Relaxed crystal structures

Mg3Ru8Sn5 (Pm-3m), relaxed in r2SCAN:
{"group": "Pm-3m", "cell": {"a": 6.315}, "sites": [["Sn", "1a", 0, 0, 0], ["Mg", "3c", 0, 0.5, 0.5], ["Sn", "1b", 0.5, 0.5, 0.5], ["Sn", "3d", 0.5, 0, 0], ["Ru", "8g", 0.2478, 0.2478, 0.2478]]}

MgRu4Sn3 (Im-3m), relaxed in r2SCAN:
{"group": "Im-3m", "cell": {"a": 6.337}, "sites": [["Mg", "2a", 0, 0, 0], ["Sn", "6b", 0, 0.5, 0.5], ["Ru", "8c", 0.25, 0.25, 0.25]]}

GdRu4Sn3 (Im-3m), relaxed in r2SCAN:
{"group": "Im-3m", "cell": {"a": 6.494}, "sites": [["Gd", "2a", 0, 0, 0], ["Sn", "6b", 0, 0.5, 0.5], ["Ru", "8c", 0.25, 0.25, 0.25]]}

MgRu5Sn4 (R-3m), relaxed in r2SCAN:
{"group": "R-3m", "cell": {"a": 4.49, "c": 27.584}, "sites": [["Mg", "3a", 0, 0, 0], ["Sn", "6c", 0, 0, 0.2003], ["Sn", "6c", 0, 0, 0.3957], ["Ru", "6c", 0, 0, 0.1018], ["Ru", "6c", 0, 0, 0.2976], ["Ru", "3b", 0, 0, 0.5]]}

MgRu4Sn3 (R3), relaxed in r2SCAN:
{"group": "R3", "cell": {"a": 7.195, "c": 8.917}, "sites": [["Ru", "3a", 0, 0, 0.135], ["Ru", "9b", 0.3535, 0.4309, 0.2749], ["Mg", "3a", 0, 0, 0.8357], ["Sn", "9b", 0.9547, 0.2342, 0.374]]}

MgRu4Sn3 (R-3m), relaxed in r2SCAN:
{"group": "R-3m", "cell": {"a": 4.485, "c": 21.982}, "sites": [["Mg", "3a", 0, 0, 0], ["Sn", "6c", 0, 0, 0.255], ["Sn", "3b", 0, 0, 0.5], ["Ru", "6c", 0, 0, 0.1283], ["Ru", "6c", 0, 0, 0.3777]]}
